Relaxed surfaces of SbAs (R-3m)

Miller indices refer to the conventional cell with roughly a = 4.0 Å, c = 24.7 Å. A slab's termination, or an adsorbate's site, needn't be the most stable one. Unless it was free, the lattice is the bulk crystal's, which may come from another functional.

A (0001) slab (4 As and 4 Sb atoms), relaxed in r2SCAN+rVV10:
8
Lattice="3.9243 0 0 -1.9621 3.3985 0 0 0 27.8404" pbc="T T F"
Sb 0 0 7.116
As 1.962 1.133 8.567
As 0 2.266 10.877
Sb 0 0 12.325
Sb 0 2.266 15.516
As 0 0 16.963
As 1.962 1.133 19.274
Sb 0 2.266 20.724

A (0001) slab (4 As and 4 Sb atoms), relaxed in r2SCAN+rVV10:
8
Lattice="3.9243 0 0 -1.9621 3.3985 0 0 0 28.7446" pbc="T T F"
As 0 0 7.072
Sb 1.962 1.133 8.531
Sb 0 0 11.778
As 1.962 1.133 13.226
As 0 2.266 15.519
Sb 0 0 16.967
Sb 0 2.266 20.214
As 0 0 21.672
